Relaxed structures from a DFT study of CH3CHCH adsorbed on Hf/N-terminated HfN(100)

They can include metastable forms and reference structures, such as a clean host or a free molecule. Learned potentials proposed many of the starting structures, and made any amorphous part.

A slab (C3H5Hf40N40), relaxed in rev-vdW-DF2 with the first 40 atoms held:
88
Lattice="10.1277 0 0 0 10.1277 0 0 0 25" pbc="T T F"
N 0.01 0 6
Hf 5.074 0 6
N 3.048 1.013 6
Hf 8.112 1.013 6
Hf 1.023 2.026 6
N 6.087 2.026 6
Hf 4.061 3.038 6
N 9.125 3.038 6
N 2.035 4.051 6
Hf 7.099 4.051 6
Hf 0.01 5.064 6
N 5.074 5.064 6
Hf 3.048 6.077 6
N 8.112 6.077 6
N 1.023 7.089 6
Hf 6.087 7.089 6
N 4.061 8.102 6
Hf 9.125 8.102 6
Hf 2.035 9.115 6
N 7.099 9.115 6
Hf 0.01 0 8.265
N 5.074 0 8.265
Hf 3.048 1.013 8.265
N 8.112 1.013 8.265
N 1.023 2.026 8.265
Hf 6.087 2.026 8.265
N 4.061 3.038 8.265
Hf 9.125 3.038 8.265
Hf 2.035 4.051 8.265
N 7.099 4.051 8.265
N 0.01 5.064 8.265
Hf 5.074 5.064 8.265
N 3.048 6.077 8.265
Hf 8.112 6.077 8.265
Hf 1.023 7.089 8.265
N 6.087 7.089 8.265
Hf 4.061 8.102 8.265
N 9.125 8.102 8.265
N 2.035 9.115 8.265
Hf 7.099 9.115 8.265
Hf 8.109 1.015 10.53
Hf 1.022 2.02 10.528
Hf 4.065 3.044 10.534
Hf 7.095 4.057 10.534
Hf 0.014 5.063 10.528
Hf 3.068 6.099 10.531
Hf 6.058 7.097 10.53
Hf 9.124 8.105 10.53
Hf 2.058 9.103 10.531
Hf 5.06 10.105 10.531
N 3.05 1.012 10.558
N 6.082 2.019 10.558
N 9.123 3.04 10.551
N 2.041 4.059 10.555
N 5.074 5.065 10.554
N 8.105 6.083 10.556
N 1.026 7.088 10.561
N 4.061 8.103 10.56
N 7.096 9.113 10.562
N 0.016 10.123 10.558
Hf 0.006 0.003 12.709
Hf 3.045 1.02 12.71
Hf 6.089 2.03 12.709
Hf 9.125 3.039 12.711
Hf 2.028 4.046 12.702
Hf 5.074 5.064 12.737
Hf 8.122 6.074 12.703
Hf 1.018 7.088 12.715
Hf 7.105 9.117 12.716
N 5.077 0.007 12.829
N 3.038 6.07 12.804
N 6.099 7.09 12.803
N 2.031 9.121 12.829
N 8.107 1.014 12.855
N 1.02 2.022 12.853
N 4.057 3.037 12.853
N 7.104 4.056 12.854
N 0.014 5.063 12.853
Hf 4.062 8.099 12.948
N 9.125 8.103 12.853
H 4.096 5.117 15.061
H 5.825 5.693 15.063
C 4.088 8.011 15.23
C 4.884 5.634 15.652
H 3.782 8.927 15.772
C 4.422 7.012 16.073
H 5.102 4.974 16.505
H 4.376 7.147 17.165

A slab (C3H5Hf40N40), relaxed in rev-vdW-DF2 with the first 40 atoms held:
88
Lattice="10.1277 0 0 0 10.1277 0 0 0 25" pbc="T T F"
N 0.01 0 6
Hf 5.074 0 6
N 3.048 1.013 6
Hf 8.112 1.013 6
Hf 1.023 2.026 6
N 6.087 2.026 6
Hf 4.061 3.038 6
N 9.125 3.038 6
N 2.035 4.051 6
Hf 7.099 4.051 6
Hf 0.01 5.064 6
N 5.074 5.064 6
Hf 3.048 6.077 6
N 8.112 6.077 6
N 1.023 7.089 6
Hf 6.087 7.089 6
N 4.061 8.102 6
Hf 9.125 8.102 6
Hf 2.035 9.115 6
N 7.099 9.115 6
Hf 0.01 0 8.265
N 5.074 0 8.265
Hf 3.048 1.013 8.265
N 8.112 1.013 8.265
N 1.023 2.026 8.265
Hf 6.087 2.026 8.265
N 4.061 3.038 8.265
Hf 9.125 3.038 8.265
Hf 2.035 4.051 8.265
N 7.099 4.051 8.265
N 0.01 5.064 8.265
Hf 5.074 5.064 8.265
N 3.048 6.077 8.265
Hf 8.112 6.077 8.265
Hf 1.023 7.089 8.265
N 6.087 7.089 8.265
Hf 4.061 8.102 8.265
N 9.125 8.102 8.265
N 2.035 9.115 8.265
Hf 7.099 9.115 8.265
Hf 8.124 1.025 10.536
Hf 1.004 2.033 10.536
Hf 4.058 3.03 10.524
Hf 7.122 4.046 10.508
Hf 10.115 5.054 10.521
Hf 3.05 6.083 10.52
Hf 6.104 7.081 10.54
Hf 9.118 8.093 10.538
Hf 2.036 9.125 10.53
Hf 5.073 10.118 10.53
N 0.007 -0.001 10.565
N 3.043 1.016 10.553
N 6.09 2.026 10.56
N 9.123 3.039 10.594
N 2.031 4.057 10.554
N 5.08 5.055 10.557
N 8.113 6.074 10.583
N 1.02 7.084 10.559
N 4.066 8.098 10.551
N 7.103 9.115 10.565
Hf 0.01 0.008 12.724
Hf 3.049 1.009 12.708
Hf 6.073 2.01 12.706
Hf 2.047 4.048 12.7
N 7.041 4.027 12.716
N 0.083 5.088 12.733
Hf 5.072 5.066 12.7
Hf 1.035 7.101 12.706
Hf 4.063 8.101 12.71
Hf 7.102 9.097 12.72
N 4.062 3.033 12.849
Hf 8.135 6.027 12.823
N 3.051 6.077 12.845
N 8.106 1.014 12.859
N 1.016 2.036 12.859
Hf 9.095 3.082 12.909
N 6.088 7.076 12.856
N 9.132 8.095 12.863
N 2.037 9.12 12.855
N 5.078 10.119 12.856
C 8.843 4.349 14.878
H 6.795 4.895 15.106
H 9.821 4.618 15.331
C 7.837 5.116 15.402
H 7.378 7.028 16.336
C 7.954 6.108 16.532
H 9.003 6.386 16.712
H 7.553 5.681 17.468

A slab (C3H5Hf40N40), relaxed in rev-vdW-DF2 with the first 40 atoms held:
88
Lattice="10.1277 0 0 0 10.1277 0 0 0 25" pbc="T T F"
N 0.01 0 6
Hf 5.074 0 6
N 3.048 1.013 6
Hf 8.112 1.013 6
Hf 1.023 2.026 6
N 6.087 2.026 6
Hf 4.061 3.038 6
N 9.125 3.038 6
N 2.035 4.051 6
Hf 7.099 4.051 6
Hf 0.01 5.064 6
N 5.074 5.064 6
Hf 3.048 6.077 6
N 8.112 6.077 6
N 1.023 7.089 6
Hf 6.087 7.089 6
N 4.061 8.102 6
Hf 9.125 8.102 6
Hf 2.035 9.115 6
N 7.099 9.115 6
Hf 0.01 0 8.265
N 5.074 0 8.265
Hf 3.048 1.013 8.265
N 8.112 1.013 8.265
N 1.023 2.026 8.265
Hf 6.087 2.026 8.265
N 4.061 3.038 8.265
Hf 9.125 3.038 8.265
Hf 2.035 4.051 8.265
N 7.099 4.051 8.265
N 0.01 5.064 8.265
Hf 5.074 5.064 8.265
N 3.048 6.077 8.265
Hf 8.112 6.077 8.265
Hf 1.023 7.089 8.265
N 6.087 7.089 8.265
Hf 4.061 8.102 8.265
N 9.125 8.102 8.265
N 2.035 9.115 8.265
Hf 7.099 9.115 8.265
Hf 5.087 0.024 10.534
Hf 8.086 1.025 10.529
Hf 1.022 2.025 10.53
Hf 4.085 3.023 10.529
Hf 7.086 4.026 10.527
Hf 0.006 5.065 10.53
Hf 3.047 6.073 10.531
N 1.023 7.089 10.55
Hf 6.085 7.089 10.532
Hf 9.126 8.105 10.529
Hf 2.04 9.113 10.53
N 0.003 0.004 10.557
N 3.049 1.013 10.558
N 6.087 2.026 10.561
N 9.122 3.037 10.56
N 2.042 4.046 10.558
N 5.074 5.061 10.56
N 8.106 6.069 10.557
N 4.066 8.108 10.559
N 7.099 9.116 10.559
Hf 3.041 1.01 12.712
Hf 9.129 3.038 12.715
Hf 2.03 4.054 12.707
Hf 5.071 5.067 12.716
Hf 8.116 6.081 12.706
Hf 1.022 7.088 12.711
Hf 4.058 8.097 12.71
Hf 7.102 9.109 12.714
Hf 0.013 10.124 12.707
N 8.121 1.005 12.811
N 4.049 3.041 12.812
N 7.104 4.058 12.805
N 5.071 10.125 12.836
N 1.022 2.024 12.852
N 0.004 5.064 12.856
N 3.047 6.072 12.856
N 6.087 7.087 12.855
N 9.126 8.106 12.853
N 2.039 9.113 12.854
Hf 6.087 2.029 12.958
C 6.149 2.158 15.223
H 7.252 3.945 15.507
H 5.659 1.362 15.822
C 6.737 3.098 15.994
C 6.778 3.139 17.496
H 6.241 2.285 17.933
H 7.817 3.122 17.87
H 6.328 4.068 17.886

A slab (C3H5Hf40N40), relaxed in rev-vdW-DF2 with the first 40 atoms held:
88
Lattice="10.1277 0 0 0 10.1277 0 0 0 25" pbc="T T F"
N 0.01 0 6
Hf 5.074 0 6
N 3.048 1.013 6
Hf 8.112 1.013 6
Hf 1.023 2.026 6
N 6.087 2.026 6
Hf 4.061 3.038 6
N 9.125 3.038 6
N 2.035 4.051 6
Hf 7.099 4.051 6
Hf 0.01 5.064 6
N 5.074 5.064 6
Hf 3.048 6.077 6
N 8.112 6.077 6
N 1.023 7.089 6
Hf 6.087 7.089 6
N 4.061 8.102 6
Hf 9.125 8.102 6
Hf 2.035 9.115 6
N 7.099 9.115 6
Hf 0.01 0 8.265
N 5.074 0 8.265
Hf 3.048 1.013 8.265
N 8.112 1.013 8.265
N 1.023 2.026 8.265
Hf 6.087 2.026 8.265
N 4.061 3.038 8.265
Hf 9.125 3.038 8.265
Hf 2.035 4.051 8.265
N 7.099 4.051 8.265
N 0.01 5.064 8.265
Hf 5.074 5.064 8.265
N 3.048 6.077 8.265
Hf 8.112 6.077 8.265
Hf 1.023 7.089 8.265
N 6.087 7.089 8.265
Hf 4.061 8.102 8.265
N 9.125 8.102 8.265
N 2.035 9.115 8.265
Hf 7.099 9.115 8.265
Hf 5.07 0.002 10.53
Hf 8.111 1.01 10.529
Hf 1.024 2.026 10.532
N 6.087 2.026 10.55
Hf 4.063 3.042 10.531
Hf 7.103 4.05 10.53
Hf 0.024 5.089 10.527
Hf 3.024 6.092 10.528
Hf 6.087 7.09 10.53
Hf 9.15 8.091 10.529
Hf 2.022 9.091 10.534
N 0.01 -0.001 10.559
N 3.044 1.007 10.559
N 9.131 3.046 10.557
N 2.035 4.054 10.56
N 5.067 5.069 10.558
N 8.115 6.078 10.56
N 1.022 7.089 10.561
N 4.06 8.102 10.558
N 7.106 9.111 10.557
Hf 0.007 0.006 12.713
Hf 3.051 1.018 12.71
Hf 6.087 2.027 12.711
Hf 9.121 3.035 12.706
Hf 2.038 4.048 12.716
Hf 5.079 5.061 12.707
Hf 8.108 6.077 12.715
Hf 4.068 8.104 12.712
Hf 7.096 9.119 12.707
N 0.005 5.058 12.806
N 3.061 6.073 12.81
N 9.117 8.111 12.812
N 2.038 9.118 12.836
N 5.07 0.002 12.854
N 8.111 1.01 12.853
N 1.023 2.028 12.855
N 4.063 3.044 12.856
N 7.105 4.051 12.856
N 6.087 7.091 12.852
Hf 1.021 7.087 12.958
C 0.972 6.957 15.223
H 0.013 5.09 15.511
H 1.407 7.786 15.82
C 0.472 5.969 15.996
C 0.459 5.916 17.498
H 1.005 5.033 17.873
H 9.559 5.83 17.89
H 0.92 6.815 17.932

A slab (C3H5Hf40N40), relaxed in rev-vdW-DF2 with the first 40 atoms held:
88
Lattice="10.1277 0 0 0 10.1277 0 0 0 25" pbc="T T F"
N 0.01 0 6
Hf 5.074 0 6
N 3.048 1.013 6
Hf 8.112 1.013 6
Hf 1.023 2.026 6
N 6.087 2.026 6
Hf 4.061 3.038 6
N 9.125 3.038 6
N 2.035 4.051 6
Hf 7.099 4.051 6
Hf 0.01 5.064 6
N 5.074 5.064 6
Hf 3.048 6.077 6
N 8.112 6.077 6
N 1.023 7.089 6
Hf 6.087 7.089 6
N 4.061 8.102 6
Hf 9.125 8.102 6
Hf 2.035 9.115 6
N 7.099 9.115 6
Hf 0.01 0 8.265
N 5.074 0 8.265
Hf 3.048 1.013 8.265
N 8.112 1.013 8.265
N 1.023 2.026 8.265
Hf 6.087 2.026 8.265
N 4.061 3.038 8.265
Hf 9.125 3.038 8.265
Hf 2.035 4.051 8.265
N 7.099 4.051 8.265
N 0.01 5.064 8.265
Hf 5.074 5.064 8.265
N 3.048 6.077 8.265
Hf 8.112 6.077 8.265
Hf 1.023 7.089 8.265
N 6.087 7.089 8.265
Hf 4.061 8.102 8.265
N 9.125 8.102 8.265
N 2.035 9.115 8.265
Hf 7.099 9.115 8.265
Hf 5.051 0.012 10.531
Hf 8.113 1.01 10.53
Hf 1.051 2.018 10.531
Hf 4.041 3.016 10.53
Hf 7.096 4.052 10.528
Hf 0.015 5.058 10.534
Hf 3.044 6.071 10.534
Hf 6.088 7.095 10.528
Hf 9.128 8.1 10.53
Hf 2.049 9.138 10.531
N 0.013 0.003 10.562
N 3.049 1.012 10.56
N 6.083 2.027 10.561
N 9.132 3.032 10.556
N 2.036 4.05 10.554
N 5.069 5.056 10.555
N 8.114 6.075 10.551
N 1.027 7.096 10.558
N 4.059 8.102 10.558
N 7.093 9.12 10.558
Hf 6.091 2.027 12.716
Hf 9.116 3.041 12.703
Hf 2.036 4.051 12.737
Hf 5.082 5.069 12.702
Hf 8.112 6.076 12.711
Hf 1.02 7.085 12.709
Hf 4.065 8.095 12.71
Hf 7.103 9.111 12.709
Hf 0.004 10.125 12.716
N 1.011 2.025 12.805
N 4.072 3.046 12.803
N 2.033 9.109 12.83
N 5.078 10.122 12.828
Hf 3.047 1.016 12.948
N 8.112 1.012 12.852
N 7.095 4.052 12.853
N 0.005 5.059 12.854
N 3.052 6.078 12.853
N 6.089 7.093 12.853
N 9.13 8.101 12.855
H 1.316 3.387 15.03
H 3.015 4.045 15.099
C 3.055 1.115 15.229
C 2.231 3.483 15.654
H 3.399 0.213 15.77
C 2.734 2.119 16.073
H 1.95 4.118 16.506
H 2.824 1.998 17.164
